Relaxed structures from a DFT study of the fcc Ir(111) / about 5 Å of melt-quenched TaN / fcc Ir(111) junction

They can include metastable forms and reference structures, such as a clean host or a free molecule. Learned potentials proposed many of the starting structures, and made any amorphous part.

One of the parted halves (Ir72N16Ta16), relaxed in r2SCAN with the first 24 atoms held:
104
Lattice="9.4182 0 0 -4.7091 8.1564 0 0 0 39" pbc="T T F"
Ir 4.082 0.859 29.442
Ir 8.791 0.859 29.442
Ir 1.727 2.219 29.442
Ir 6.436 2.219 29.442
Ir -0.627 3.578 29.442
Ir 4.082 3.578 29.442
Ir 1.727 4.938 29.442
Ir 6.436 4.938 29.442
Ir -0.627 6.297 29.442
Ir 4.082 6.297 29.442
Ir -2.982 7.656 29.442
Ir 1.727 7.656 29.442
Ir 0.942 0.859 31.661
Ir 5.652 0.859 31.661
Ir 3.297 2.219 31.661
Ir 8.006 2.219 31.661
Ir 0.942 3.578 31.661
Ir 5.652 3.578 31.661
Ir -1.412 4.938 31.661
Ir 3.297 4.938 31.661
Ir 0.942 6.297 31.661
Ir 5.652 6.297 31.661
Ir -1.412 7.656 31.661
Ir 3.297 7.656 31.661
Ir -3.109 5.536 15.261
Ir 6.247 0.05 15.446
Ir -0.767 1.388 15.414
Ir 1.517 2.753 15.409
Ir 6.244 2.744 15.545
Ir -0.807 4.136 15.485
Ir 1.542 5.537 15.467
Ir -0.813 6.844 15.475
Ir 3.904 6.882 15.539
Ir 1.569 0.034 15.609
Ir 3.929 4.128 15.57
Ir 3.892 1.413 15.765
Ta -1.423 2.62 17.525
Ta 5.665 4.972 17.499
Ta 2.59 3.098 17.608
Ta -0.103 5.351 17.628
Ta 2.436 6.826 17.64
Ta 0.164 0.193 17.752
Ta 5.543 1.237 17.765
Ta -1.66 7.858 17.797
N 7.534 0.712 18.241
N 1.861 4.86 18.231
N 0.381 7.255 18.251
N 6.288 3.247 18.457
N -2.083 5.773 18.519
N 4.538 6.32 18.464
N 1.79 1.507 18.614
N -0.356 3.66 18.902
N 3.829 3.125 19.186
N 2.396 6.913 19.845
N 0.015 0.337 19.909
N -1.565 7.723 19.922
N 5.417 1.1 19.951
Ta 2.664 5.027 20.068
Ta -3.437 7.022 20.103
Ta 3.268 1.502 20.338
Ta 0.38 2.277 20.253
Ta 5.722 3.048 20.373
Ta -1.135 4.838 20.42
Ta 0.397 7.158 20.512
Ta 7.486 0.574 20.564
N 0.884 4.908 20.797
N 4.421 4.488 20.965
N 5.069 5.627 21.292
Ir 1.749 2.191 22.484
Ir 6.537 4.963 22.545
Ir -0.633 3.518 22.748
Ir 4.078 3.493 22.715
Ir 1.663 4.94 22.709
Ir 4.077 0.811 22.841
Ir 8.797 0.916 22.823
Ir 6.471 2.179 22.787
Ir -0.638 6.329 22.827
Ir -2.983 7.681 22.823
Ir 1.735 7.691 22.838
Ir 4.091 6.37 22.88
Ir 0.965 0.87 25.04
Ir 5.657 0.866 25.043
Ir 3.299 2.232 24.995
Ir 8.018 2.227 25.049
Ir 0.95 3.571 24.977
Ir 5.645 3.585 25.011
Ir -1.434 4.918 25.002
Ir 3.283 4.935 24.998
Ir 0.941 6.282 25.041
Ir 5.661 6.305 25.04
Ir -1.416 7.657 25.047
Ir 3.305 7.668 25.057
Ir 0.167 2.229 27.245
Ir 4.867 2.222 27.237
Ir 2.513 3.579 27.22
Ir 7.221 3.576 27.233
Ir 0.161 4.935 27.247
Ir 4.871 4.937 27.244
Ir -2.201 6.293 27.237
Ir 2.512 6.294 27.239
Ir 0.158 7.657 27.249
Ir 2.511 0.859 27.266
Ir 7.217 0.871 27.272
Ir 4.867 7.663 27.252
